Relaxed structures from a DFT study of these cases:
- N on O's site with added H near the interface of amorphous Al2O3 on bixbyite In2O3(001)
- N on O's site near the interface of amorphous Al2O3 on bixbyite In2O3(001)

They can include metastable forms and reference structures, such as a clean host or a free molecule. Learned potentials proposed many of the starting structures, and made any amorphous part.

A periodic cell (Al44HIn48NO137, charge +1, net moment 1 μB), relaxed in r2SCAN:
231
Lattice="10.1571 0 0 0 10.1571 0 0 0 26.5713" pbc="T T T"
O 6.516 4.053 0.106
O 1.975 4.526 0.267
O 3.893 9.475 0.342
In 2.688 7.776 0.949
In 7.888 2.707 1.111
In 0.098 4.971 1.074
In 7.613 7.763 1.141
In 0.222 9.837 1.062
In 5.3 0.58 1.246
In 2.716 2.797 1.231
In 5.356 5.441 1.252
O 9.324 1.252 2.082
O 1.21 6.451 2.13
O 6.322 9.108 2.127
O 4.215 4.041 2.22
O 4.018 6.801 2.33
O 1.732 9.178 2.402
O 3.674 1.349 2.537
O 8.751 4.148 2.472
O 6.801 6.349 2.518
O 9.085 8.671 2.462
O 6.516 1.755 2.616
O 1.381 3.648 2.673
In 7.838 0.136 3.313
In 2.667 5.259 3.302
In 0.494 7.776 3.64
In 9.985 2.688 3.667
In 5.527 7.773 3.657
In 4.93 2.691 3.753
In 2.671 0.17 3.978
In 7.803 5.239 4.048
O 4.014 8.742 4.743
O 1.359 1.72 4.815
O 6.452 3.698 4.817
O 9.116 6.826 4.79
O 6.801 9.208 4.844
O 8.751 1.286 4.858
O 3.669 4.16 4.897
O 1.745 6.373 4.867
O 9.219 4.047 5.249
O 6.328 6.457 5.229
O 1.26 9.127 5.199
O 4.108 1.355 5.267
In 0.166 0.517 6.205
In 2.694 2.727 6.204
In 7.787 2.713 6.21
In 5.229 4.92 6.226
In 0.171 5.603 6.198
In 2.685 7.798 6.196
In 7.764 7.797 6.192
In 5.24 9.984 6.186
O 6.344 1.381 7.167
O 1.278 4.071 7.193
O 4.114 6.463 7.196
O 9.19 9.143 7.157
O 6.808 4.141 7.546
O 8.746 6.382 7.542
O 3.658 9.23 7.524
O 1.726 1.31 7.558
O 9.121 1.751 7.631
O 1.353 6.831 7.62
O 6.426 8.77 7.614
O 4.029 3.689 7.665
In 7.763 0.188 8.375
In 2.692 5.275 8.411
In 0.504 2.74 8.734
In 5.577 2.72 8.746
In 4.875 7.823 8.729
In 9.972 7.812 8.717
In 2.689 0.196 9.072
In 7.787 5.26 9.066
O 6.426 6.836 9.816
O 1.35 8.785 9.814
O 6.797 1.293 9.931
O 4.024 1.765 9.921
O 9.127 3.695 9.863
O 8.734 9.243 9.918
O 1.72 4.191 9.978
O 3.631 6.419 9.97
O 1.257 1.424 10.315
O 6.371 4.076 10.289
O 9.226 6.468 10.315
O 4.113 9.181 10.294
In 7.783 2.725 11.249
In 5.247 5.616 11.234
In 7.752 7.807 11.222
In 0.122 10.043 11.247
In 5.205 0.553 11.296
In 2.683 2.734 11.307
In 0.151 4.925 11.291
In 2.694 7.858 11.285
O 4.142 4.076 12.176
O 6.294 9.133 12.211
O 9.165 1.393 12.359
O 1.218 6.479 12.453
O 6.428 1.815 12.637
O 8.741 4.149 12.613
O 6.835 6.357 12.566
O 9.094 8.776 12.624
N 1.76 9.364 12.552
O 1.36 3.699 12.734
O 4.046 6.886 12.698
O 3.626 1.356 12.827
In 7.684 0.128 13.402
In 2.748 5.303 13.41
In 4.926 2.77 13.82
In 5.627 7.687 13.825
In 9.954 2.785 13.858
In 0.314 7.768 13.852
In 7.851 5.293 14.143
In 2.418 0.282 14.25
O 3.746 4.193 14.827
O 8.855 6.984 14.898
O 6.922 8.959 14.879
O 0.963 1.592 15.132
O 6.671 3.527 15.086
O 4.083 8.936 15.057
O 8.591 1.098 15.197
O 5.683 1.196 15.203
O 6.075 6.097 15.236
O 9.286 4.155 15.32
H 3.489 8.208 15.327
O 0.948 9.144 15.258
O 2.363 6.444 15.4
Al 7.155 1.944 15.779
Al 7.949 8.087 15.966
Al 10.035 0.242 16.078
Al 4.689 0.136 16.151
O 3.215 1.091 16.228
Al 6.049 4.709 16.279
Al 3.094 4.877 16.335
O 1.565 3.919 16.427
Al 1.838 2.123 16.74
Al 10.118 4.688 16.747
Al 1.685 7.027 16.944
O 9.099 9.063 16.933
O 4.64 4.059 17.139
O 0.058 6.404 17.209
O 7.478 4.831 17.407
O 7.03 7.566 17.362
O 0.58 1.075 17.549
O 7.23 2.022 17.543
O 5.517 9.852 17.597
O 2.833 5.944 17.802
O 1.44 8.423 18.017
O 9.732 3.86 18.342
Al 7.966 3.392 18.448
Al 7.592 6.289 18.411
Al 9.81 8.184 18.379
O 2.428 2.777 18.459
Al 4.157 3.186 18.598
Al 5.832 8.247 18.602
Al 6.467 0.781 18.726
O 4.109 7.953 18.966
Al 0.744 0.718 19.293
O 4.965 1.763 19.367
Al 1.087 3.589 19.388
O 6.194 6.552 19.396
Al 2.575 8.685 19.375
Al 3.377 6.18 19.511
O 8.89 6.964 19.451
O 6.802 9.377 19.599
O 9.73 9.546 19.619
O 6.896 3.88 19.728
O 4.284 4.519 19.72
O 2.437 0.243 19.752
O 7.692 1.435 20.002
O 0.313 2.19 20.211
O 1.867 4.855 20.318
O 2.098 7.303 20.335
Al 5.954 5.291 20.621
Al 8.216 9.837 20.673
Al 3.937 0.987 20.786
Al 6.516 2.55 20.943
O 4.309 6.268 21.232
Al 8.574 6.785 21.272
O 3.115 2.449 21.536
Al 3.72 4.195 21.482
Al 9.315 2.272 21.629
O 5.558 1.206 21.735
O 7.326 5.664 21.732
Al 1.66 6.149 21.688
O 5.474 3.927 21.826
O 7.896 8.371 21.804
O 3.734 9.491 21.771
O 9.166 0.535 22.023
O 10.05 6.111 22.026
O 7.792 2.946 22.107
Al 3.999 7.72 22.223
O 0.18 3.398 22.552
O 2.54 4.66 22.744
O 1.487 0.965 22.939
Al 1.853 2.844 22.857
O 2.411 7.342 22.884
Al 6.951 4.224 23.109
Al 2.933 10.153 23.208
Al 0.006 0.065 23.409
Al 9.95 4.959 23.436
Al 6.955 8.291 23.361
Al 5.741 1.178 23.489
O 5.23 7.75 23.503
O 0.117 8.562 23.951
O 6.916 10.021 23.987
O 4.113 0.924 24.116
O 6.181 2.725 24.166
O 8.43 4.656 24.191
O 6.13 5.399 24.164
O 7.962 7.36 24.439
O 1.703 3.124 24.629
O 0.871 5.862 24.569
Al 1.765 7.707 24.562
O 2.501 9.357 24.663
O 9.506 1.058 24.783
Al 4.844 6.364 24.901
Al 2.354 4.864 25.151
O 4.136 4.591 25.326
Al 7.487 5.783 25.287
Al 7.938 0.361 25.383
Al 9.454 7.77 25.4
O 3.15 6.815 25.453
Al 0.488 2.246 25.587
Al 5.294 3.273 25.584
Al 3.243 0.479 25.756
O 6.035 6.745 26.29
O 0.888 8.071 26.32
O 8.621 9.152 26.305
O 4.239 2.013 26.429
O 1.607 1.165 26.539
O 6.953 1.191 26.514
O 8.803 6.343 26.549
O 9.609 3.234 26.554

A periodic cell (Al44HIn48NO137, charge +1, net moment 1 μB), relaxed in r2SCAN:
231
Lattice="10.1571 0 0 0 10.1571 0 0 0 26.5713" pbc="T T T"
O 6.497 4.048 0.115
O 1.966 4.53 0.273
O 3.883 9.485 0.342
In 2.681 7.783 0.945
In 7.879 2.708 1.109
In 0.085 4.975 1.074
In 7.601 7.768 1.135
In 0.215 9.844 1.057
In 5.294 0.585 1.242
In 2.707 2.796 1.23
In 5.349 5.445 1.252
O 9.316 1.252 2.087
O 1.199 6.45 2.132
O 6.31 9.108 2.133
O 4.205 4.043 2.222
O 4.008 6.803 2.33
O 1.72 9.18 2.406
O 3.665 1.347 2.539
O 8.742 4.146 2.476
O 6.794 6.351 2.522
O 9.074 8.67 2.462
O 6.509 1.752 2.619
O 1.373 3.643 2.678
In 7.827 0.131 3.313
In 2.656 5.256 3.299
In 0.478 7.772 3.638
In 9.977 2.681 3.669
In 5.519 7.769 3.66
In 4.919 2.687 3.751
In 2.663 0.163 3.979
In 7.792 5.235 4.051
O 4.004 8.734 4.749
O 1.346 1.706 4.821
O 6.442 3.688 4.82
O 9.105 6.823 4.802
O 8.743 1.271 4.866
O 3.656 4.151 4.897
O 1.73 6.363 4.869
O 6.796 9.199 4.856
O 6.319 6.45 5.237
O 1.243 9.114 5.207
O 4.101 1.344 5.271
O 9.205 4.036 5.254
In 0.151 0.498 6.212
In 2.683 2.715 6.2
In 7.774 2.697 6.212
In 5.217 4.907 6.223
In 0.159 5.593 6.201
In 2.67 7.782 6.195
In 7.754 7.787 6.207
In 5.234 9.975 6.192
O 6.34 1.364 7.178
O 1.265 4.056 7.191
O 4.096 6.445 7.189
O 9.183 9.127 7.211
O 6.795 4.125 7.546
O 3.649 9.211 7.525
O 1.715 1.293 7.56
O 9.109 1.731 7.64
O 8.734 6.366 7.553
O 1.34 6.816 7.634
O 6.421 8.76 7.638
O 4.017 3.671 7.664
In 7.76 0.171 8.405
In 2.679 5.248 8.415
In 0.497 2.72 8.729
In 5.565 2.705 8.747
In 4.851 7.798 8.724
In 9.958 7.777 8.751
In 2.678 0.173 9.064
In 7.766 5.24 9.067
O 6.395 6.815 9.81
O 1.334 8.772 9.83
O 6.784 1.274 9.935
O 4.009 1.735 9.906
O 9.109 3.662 9.86
O 1.705 4.15 9.98
O 3.623 6.386 9.961
O 8.738 9.232 10.017
O 1.243 1.395 10.319
O 6.362 4.064 10.291
O 9.178 6.443 10.332
O 4.085 9.153 10.304
In 7.674 7.793 11.217
In 5.177 0.536 11.298
In 2.671 2.682 11.311
In 7.772 2.702 11.25
In 0.117 4.869 11.287
In 5.241 5.6 11.258
In 2.671 7.818 11.27
In 0.138 10.037 11.276
O 4.14 4.019 12.157
O 6.291 9.152 12.228
O 1.232 6.402 12.346
O 9.12 1.297 12.385
O 6.383 1.851 12.613
O 8.736 4.083 12.634
O 6.801 6.379 12.597
N 1.654 9.261 12.627
O 1.34 3.625 12.738
O 4.02 6.854 12.677
O 3.614 1.303 12.823
O 9.025 8.59 12.827
In 2.746 5.223 13.336
In 7.556 0.217 13.475
H 8.609 8.039 13.551
In 4.902 2.737 13.86
In 9.973 2.714 13.915
In 5.487 7.735 13.932
In 0.62 7.554 13.984
In 7.84 5.283 14.136
In 2.554 0.101 14.309
O 3.795 4.259 14.81
O 8.893 7.02 14.815
O 6.992 8.928 14.866
O 4.154 9.038 15.003
O 1.038 1.432 15.108
O 6.686 3.566 15.098
O 8.66 1.143 15.213
O 5.823 1.202 15.169
O 2.078 6.336 15.222
O 9.327 4.189 15.313
O 6.108 6.138 15.251
O 1.106 8.923 15.485
Al 7.233 2.01 15.81
Al 7.99 8.074 15.982
Al 4.776 0.129 16.091
Al 10.116 0.192 16.109
O 3.348 1.187 16.233
Al 6.034 4.748 16.284
Al 3.052 4.904 16.295
O 1.581 3.879 16.404
Al 1.905 2.096 16.737
Al 0.024 4.761 16.729
Al 1.679 7.282 16.747
O 9.123 9.071 16.937
O 4.62 4.091 17.12
O 0.089 6.501 17.175
O 7.472 4.868 17.403
O 7.057 7.587 17.371
O 0.629 1.075 17.548
O 7.274 2.063 17.563
O 2.85 6.114 17.626
O 5.577 9.888 17.58
O 1.447 8.492 18.063
O 9.756 3.922 18.316
Al 7.993 3.454 18.441
Al 7.593 6.309 18.426
Al 9.843 8.162 18.395
O 2.443 2.789 18.456
Al 4.167 3.201 18.573
Al 5.845 8.286 18.593
Al 6.495 0.808 18.728
O 4.127 7.99 18.97
Al 0.752 0.715 19.294
O 4.996 1.804 19.372
Al 1.091 3.596 19.363
Al 3.344 6.213 19.416
O 6.202 6.593 19.407
Al 2.599 8.724 19.387
O 8.904 6.957 19.461
O 6.806 9.404 19.61
O 9.726 9.552 19.624
O 6.92 3.919 19.728
O 4.28 4.566 19.664
O 2.453 0.28 19.769
O 7.707 1.455 20.025
O 0.302 2.205 20.182
O 1.87 4.901 20.238
O 2.108 7.329 20.321
Al 5.945 5.327 20.616
Al 8.222 9.847 20.677
Al 3.939 1.02 20.783
Al 6.502 2.576 20.928
O 4.297 6.27 21.221
Al 8.574 6.794 21.276
Al 3.708 4.244 21.437
O 3.109 2.487 21.512
Al 9.286 2.282 21.593
O 5.548 1.23 21.734
O 7.315 5.686 21.742
Al 1.664 6.169 21.658
O 5.459 3.95 21.797
O 7.899 8.381 21.806
O 3.741 9.502 21.767
O 9.17 0.55 22.023
O 10.056 6.122 22.015
O 7.774 2.961 22.106
Al 3.996 7.726 22.206
O 0.165 3.403 22.521
O 2.503 4.687 22.686
Al 1.843 2.866 22.827
O 1.496 0.982 22.936
O 2.408 7.36 22.873
Al 6.947 4.243 23.098
Al 2.937 0.003 23.202
Al 0.011 0.085 23.404
Al 9.96 4.964 23.421
Al 6.949 8.302 23.355
Al 5.74 1.194 23.483
O 5.225 7.753 23.497
O 0.114 8.579 23.951
O 6.911 10.032 23.982
O 4.114 0.932 24.116
O 6.174 2.741 24.163
O 8.436 4.674 24.18
O 6.128 5.404 24.17
O 7.957 7.378 24.44
Al 1.761 7.719 24.549
O 1.681 3.159 24.606
O 0.865 5.881 24.569
O 2.498 9.367 24.66
O 9.504 1.069 24.781
Al 4.839 6.375 24.894
Al 2.339 4.885 25.163
O 4.12 4.602 25.309
Al 7.491 5.798 25.274
Al 7.936 0.368 25.376
Al 9.453 7.782 25.396
O 3.143 6.826 25.454
Al 0.482 2.265 25.575
Al 5.281 3.286 25.576
Al 3.239 0.488 25.749
O 6.028 6.751 26.291
O 0.883 8.085 26.323
O 8.617 9.161 26.306
O 4.232 2.022 26.429
O 1.603 1.183 26.529
O 6.951 1.19 26.515
O 8.798 6.351 26.547
O 9.601 3.239 26.555

A periodic cell (Al44HIn48NO137, charge +1, net moment 1 μB), relaxed in r2SCAN:
231
Lattice="10.1571 0 0 0 10.1571 0 0 0 26.5713" pbc="T T T"
O 6.495 4.041 0.117
O 1.964 4.538 0.266
O 3.877 9.482 0.347
In 2.677 7.777 0.934
In 0.212 9.837 1.05
In 7.878 2.705 1.103
In 0.082 4.976 1.062
In 7.596 7.764 1.127
In 5.291 0.585 1.238
In 2.704 2.799 1.219
In 5.34 5.44 1.24
O 9.316 1.248 2.085
O 1.193 6.446 2.14
O 6.308 9.108 2.126
O 4.201 4.043 2.223
O 4 6.801 2.326
O 1.716 9.177 2.409
O 3.663 1.351 2.539
O 8.742 4.142 2.473
O 6.787 6.346 2.515
O 9.068 8.667 2.463
O 6.507 1.753 2.62
O 1.376 3.638 2.676
In 7.827 0.133 3.304
In 2.652 5.254 3.293
In 0.477 7.775 3.635
In 5.511 7.768 3.641
In 4.92 2.688 3.747
In 9.976 2.678 3.659
In 2.663 0.166 3.973
In 7.79 5.23 4.04
O 4.007 8.736 4.745
O 1.347 1.71 4.821
O 6.442 3.689 4.825
O 9.107 6.816 4.798
O 6.785 9.205 4.842
O 8.744 1.27 4.864
O 3.658 4.16 4.899
O 1.73 6.359 4.881
O 9.209 4.035 5.25
O 6.308 6.45 5.225
O 1.253 9.113 5.212
O 4.102 1.348 5.272
In 0.159 0.504 6.207
In 2.684 2.729 6.193
In 7.78 2.7 6.211
In 5.222 4.907 6.227
In 0.162 5.587 6.196
In 2.691 7.776 6.179
In 7.739 7.79 6.17
In 5.24 9.98 6.187
O 6.345 1.368 7.184
O 1.271 4.073 7.206
O 4.102 6.447 7.209
O 9.163 9.13 7.167
O 8.706 6.342 7.526
O 3.661 9.207 7.531
O 1.732 1.312 7.559
O 9.125 1.734 7.635
O 6.803 4.129 7.555
O 6.436 8.764 7.63
O 4.029 3.667 7.667
O 1.343 6.845 7.671
In 7.767 0.189 8.406
In 2.701 5.232 8.437
In 0.498 2.717 8.748
In 4.901 7.803 8.745
In 9.818 7.762 8.71
In 5.591 2.718 8.761
H 1.919 7.995 8.903
In 2.777 0.267 9.053
In 7.762 5.241 9.092
O 1.528 8.599 9.574
O 4.044 1.78 9.938
O 9.119 3.673 9.877
O 6.44 6.846 9.857
O 6.816 1.291 9.952
O 1.717 4.127 9.988
O 3.633 6.418 9.973
O 8.821 9.246 9.966
O 1.268 1.32 10.303
O 6.363 4.078 10.305
O 9.193 6.452 10.328
O 4.123 9.191 10.292
In 5.213 0.552 11.337
In 7.768 2.747 11.301
In 0.139 4.894 11.307
In 5.26 5.612 11.296
In 7.752 7.8 11.326
In 2.676 2.684 11.354
In 2.772 7.85 11.355
In 0.06 10.109 11.379
O 4.131 4.044 12.173
O 6.309 9.148 12.24
O 9.128 1.419 12.42
O 1.228 6.471 12.363
N 1.738 9.342 12.499
O 6.404 1.838 12.648
O 8.748 4.152 12.648
O 6.806 6.377 12.625
O 1.339 3.658 12.742
O 4.055 6.851 12.713
O 9.125 8.77 12.71
O 3.615 1.303 12.828
In 2.724 5.269 13.387
In 7.637 0.152 13.486
In 4.901 2.736 13.881
In 0.356 7.648 13.894
In 9.984 2.759 13.953
In 5.509 7.739 13.975
In 7.825 5.291 14.178
In 2.539 0.073 14.314
O 3.76 4.217 14.817
O 8.86 6.955 14.923
O 6.962 8.954 14.914
O 4.14 9.032 15.011
O 1.036 1.431 15.099
O 6.686 3.566 15.108
O 8.655 1.128 15.225
O 5.791 1.222 15.201
O 2.091 6.298 15.239
O 6.053 6.122 15.27
O 9.309 4.169 15.357
O 1.064 8.918 15.411
Al 7.226 2 15.812
Al 7.979 8.079 15.992
Al 4.764 0.124 16.104
Al 10.107 0.186 16.107
O 3.322 1.155 16.251
Al 6.02 4.735 16.302
Al 3.038 4.904 16.298
O 1.57 3.87 16.427
Al 1.897 2.09 16.743
Al 1.681 7.272 16.709
Al 0.024 4.767 16.752
O 9.127 9.06 16.944
O 4.609 4.074 17.125
O 0.109 6.499 17.217
O 7.461 4.866 17.414
O 7.042 7.587 17.378
O 0.616 1.074 17.545
O 7.276 2.059 17.569
O 2.854 6.111 17.637
O 5.565 9.887 17.594
O 1.464 8.506 18.015
O 9.751 3.927 18.341
Al 7.99 3.452 18.446
Al 7.582 6.311 18.429
Al 9.864 8.133 18.382
O 2.438 2.775 18.472
Al 4.159 3.194 18.579
Al 5.843 8.287 18.599
Al 6.496 0.806 18.731
O 4.129 7.989 18.983
Al 0.749 0.705 19.288
O 4.997 1.803 19.383
Al 1.088 3.585 19.376
Al 3.36 6.22 19.409
O 6.196 6.59 19.419
Al 2.59 8.716 19.362
O 8.897 6.949 19.462
O 6.809 9.401 19.613
O 9.739 9.53 19.622
O 6.915 3.91 19.735
O 4.279 4.564 19.666
O 2.451 0.268 19.768
O 7.711 1.449 20.033
O 0.299 2.189 20.186
O 1.877 4.871 20.275
O 2.087 7.318 20.292
Al 5.937 5.314 20.616
Al 8.23 9.833 20.671
Al 3.931 1.013 20.782
Al 6.49 2.566 20.929
O 4.28 6.268 21.221
Al 8.566 6.783 21.27
Al 3.687 4.244 21.435
O 3.1 2.479 21.517
Al 9.272 2.271 21.585
Al 1.657 6.17 21.646
O 5.54 1.222 21.738
O 7.307 5.677 21.748
O 5.444 3.945 21.802
O 7.898 8.371 21.807
O 3.737 9.498 21.774
O 9.166 0.539 22.024
O 10.05 6.116 22.012
O 7.763 2.951 22.11
Al 3.991 7.725 22.203
O 0.156 3.393 22.521
O 2.503 4.681 22.718
Al 1.835 2.859 22.829
O 1.491 0.977 22.946
O 2.397 7.36 22.861
Al 6.94 4.237 23.093
Al 2.934 0 23.204
Al 6.947 8.294 23.35
Al 0.006 0.078 23.403
Al 9.955 4.958 23.414
Al 5.734 1.187 23.483
O 5.221 7.743 23.495
O 0.111 8.574 23.954
O 6.904 10.023 23.984
O 4.11 0.926 24.123
O 6.171 2.732 24.167
O 8.432 4.667 24.179
O 6.122 5.393 24.174
O 7.951 7.371 24.441
Al 1.756 7.713 24.538
O 1.675 3.151 24.611
O 0.852 5.883 24.57
O 2.494 9.359 24.661
O 9.498 1.06 24.784
Al 4.835 6.373 24.889
Al 2.335 4.878 25.144
O 4.117 4.6 25.326
Al 7.489 5.79 25.269
Al 7.93 0.358 25.374
O 3.138 6.823 25.443
Al 9.452 7.77 25.391
Al 0.475 2.255 25.572
Al 5.278 3.283 25.573
Al 3.234 0.481 25.748
O 6.024 6.75 26.29
O 0.878 8.08 26.328
O 8.614 9.151 26.305
O 4.23 2.019 26.431
O 1.599 1.177 26.531
O 6.952 1.179 26.52
O 8.794 6.343 26.547
O 9.601 3.233 26.557

A periodic cell (Al44HIn48NO137), relaxed in r2SCAN:
231
Lattice="10.1571 0 0 0 10.1571 0 0 0 26.5713" pbc="T T T"
O 6.58 4.032 0.106
O 1.962 4.522 0.193
O 3.878 9.414 0.324
In 2.652 7.726 0.927
In 0.103 4.94 1.036
In 7.887 2.676 1.141
In 7.599 7.716 1.143
In 0.21 9.797 1.073
In 2.719 2.801 1.185
In 5.312 5.398 1.189
In 5.271 0.536 1.254
O 9.313 1.218 2.089
O 1.192 6.419 2.12
O 6.311 9.074 2.121
O 4.21 4.006 2.215
O 3.996 6.764 2.294
O 1.723 9.136 2.4
O 3.653 1.326 2.522
O 8.761 4.13 2.474
O 6.765 6.3 2.498
O 9.071 8.633 2.459
O 6.5 1.718 2.619
O 1.379 3.623 2.636
In 7.828 0.106 3.32
In 2.657 5.23 3.296
In 0.486 7.743 3.643
In 5.509 7.734 3.645
In 9.988 2.674 3.668
In 4.917 2.666 3.752
In 2.661 0.147 3.972
In 7.791 5.218 4.041
O 4.003 8.713 4.726
O 1.356 1.706 4.809
O 6.444 3.674 4.814
O 9.104 6.802 4.786
O 6.786 9.179 4.835
O 8.746 1.269 4.853
O 3.661 4.139 4.891
O 1.736 6.348 4.86
O 9.215 4.029 5.247
O 6.319 6.435 5.22
O 1.25 9.108 5.191
O 4.099 1.33 5.258
In 0.16 0.5 6.208
In 2.693 2.711 6.213
In 7.782 2.698 6.216
In 5.223 4.902 6.231
In 0.162 5.584 6.211
In 2.675 7.777 6.199
In 7.756 7.78 6.196
In 5.236 9.966 6.186
O 9.181 9.128 7.149
O 6.339 1.369 7.167
O 1.28 4.057 7.199
O 4.106 6.446 7.195
O 1.725 1.292 7.547
O 6.81 4.136 7.548
O 8.738 6.37 7.537
O 3.648 9.216 7.502
O 9.122 1.741 7.628
O 1.342 6.812 7.62
O 6.417 8.757 7.608
O 4.031 3.677 7.665
In 7.759 0.179 8.387
In 2.692 5.265 8.441
In 0.507 2.721 8.742
In 4.859 7.816 8.736
In 9.961 7.806 8.739
In 5.585 2.723 8.766
In 2.683 0.177 9.068
In 7.783 5.268 9.079
O 6.42 6.85 9.817
O 1.351 8.781 9.79
O 6.805 1.307 9.934
O 4.021 1.758 9.909
O 9.132 3.69 9.862
O 8.736 9.245 9.917
O 1.731 4.151 9.989
O 3.634 6.42 9.984
O 1.252 1.403 10.304
O 6.387 4.092 10.3
O 9.194 6.464 10.319
O 4.122 9.187 10.269
In 7.709 7.837 11.243
In 5.196 0.567 11.306
In 2.68 2.672 11.324
In 7.811 2.738 11.27
In 0.147 4.903 11.29
In 5.276 5.648 11.264
In 2.689 7.901 11.316
In 0.15 10.029 11.295
O 4.18 4.045 12.146
O 6.238 9.162 12.241
O 9.189 1.414 12.381
O 1.229 6.39 12.356
O 6.445 1.854 12.621
O 6.823 6.401 12.609
O 8.989 8.819 12.614
N 1.66 9.237 12.627
O 8.786 4.141 12.664
O 4.054 6.884 12.707
O 3.672 1.379 12.849
O 1.395 3.623 12.77
In 2.782 5.251 13.267
In 7.661 0.173 13.41
In 0.387 7.897 13.699
In 4.963 2.803 13.829
In 10.011 2.733 13.935
In 5.53 7.79 13.926
In 7.938 5.377 14.143
In 2.558 0.082 14.207
O 3.869 4.394 14.823
O 9.001 7.048 14.882
O 6.989 9.001 14.887
O 4.148 9.089 15.036
O 6.787 3.602 15.088
H 1.029 5.778 15.061
O 8.71 1.158 15.216
O 5.799 1.3 15.176
O 1.103 1.44 15.156
O 1.871 6.255 15.185
O 9.493 4.288 15.348
O 6.188 6.186 15.281
O 1.135 8.898 15.54
Al 7.265 2.009 15.787
Al 8.015 8.104 15.934
Al 0.014 0.189 16.136
Al 4.76 0.222 16.076
Al 6.076 4.75 16.25
O 3.391 1.271 16.396
Al 3.154 4.894 16.361
O 1.656 3.93 16.527
Al 1.646 7.429 16.696
Al 1.913 2.111 16.802
Al 0.056 4.767 16.877
O 9.121 9.09 16.95
O 4.675 4.097 17.166
O 0.171 6.512 17.295
O 7.522 4.871 17.398
O 7.07 7.634 17.355
O 3.051 6.311 17.473
O 5.663 9.986 17.511
O 0.608 1.109 17.593
O 7.322 2.095 17.552
O 1.396 8.573 18.079
O 9.782 3.936 18.446
Al 7.468 6.311 18.398
Al 9.798 8.148 18.388
Al 8.008 3.467 18.469
Al 5.875 8.438 18.455
O 2.427 2.804 18.569
Al 4.156 3.202 18.609
Al 6.528 0.863 18.708
O 4.185 8.225 18.922
O 5.924 6.481 19.202
Al 0.722 0.685 19.322
Al 3.823 6.424 19.277
Al 2.584 8.746 19.342
O 5.003 1.81 19.395
Al 1.103 3.547 19.533
O 8.757 6.967 19.451
O 6.812 9.424 19.581
O 6.868 3.921 19.705
O 4.177 4.591 19.695
O 9.7 9.516 19.67
O 2.422 0.269 19.812
O 7.694 1.468 20.019
O 2.226 7.203 20.107
O 0.274 2.145 20.256
Al 5.89 5.288 20.611
O 1.812 4.699 20.659
Al 8.189 9.87 20.69
Al 3.938 0.996 20.791
Al 6.484 2.567 20.924
O 4.406 6.359 21.195
Al 8.499 6.827 21.262
O 3.093 2.42 21.538
Al 3.614 4.21 21.497
Al 1.565 6.295 21.466
O 5.56 1.201 21.743
Al 9.314 2.281 21.683
O 7.256 5.71 21.681
O 5.426 3.925 21.778
O 7.835 8.402 21.811
O 3.737 9.473 21.771
O 10.002 6.166 21.953
O 9.117 0.547 22.067
O 7.782 2.995 22.079
Al 4.011 7.716 22.232
O 0.218 3.393 22.602
O 2.358 7.306 22.747
O 1.464 0.926 22.94
Al 1.904 2.799 22.938
Al 6.904 4.225 23.088
O 2.804 4.47 23.073
Al 2.916 10.131 23.191
Al 10.141 0.042 23.418
Al 9.942 4.981 23.381
Al 6.92 8.301 23.379
Al 5.711 1.172 23.494
O 5.205 7.758 23.54
O 0.1 8.529 23.928
O 6.882 10.019 24.01
O 4.082 0.905 24.113
O 8.411 4.681 24.128
O 6.1 5.393 24.145
O 6.156 2.725 24.155
O 7.945 7.357 24.425
O 0.878 5.836 24.496
Al 1.741 7.632 24.491
O 2.503 9.283 24.62
O 1.714 2.995 24.703
O 9.483 1.016 24.799
Al 4.849 6.359 24.914
Al 2.427 4.784 25.037
Al 7.478 5.768 25.268
O 3.139 6.759 25.34
Al 7.914 0.337 25.402
Al 9.441 7.753 25.393
Al 0.467 2.181 25.62
Al 5.338 3.221 25.635
O 4.219 4.593 25.557
Al 3.216 0.419 25.746
O 6.051 6.742 26.28
O 0.882 8.028 26.292
O 8.605 9.125 26.311
O 4.238 1.957 26.428
O 6.923 1.185 26.513
O 8.801 6.317 26.522
O 1.587 1.082 26.557
O 9.59 3.189 26.559
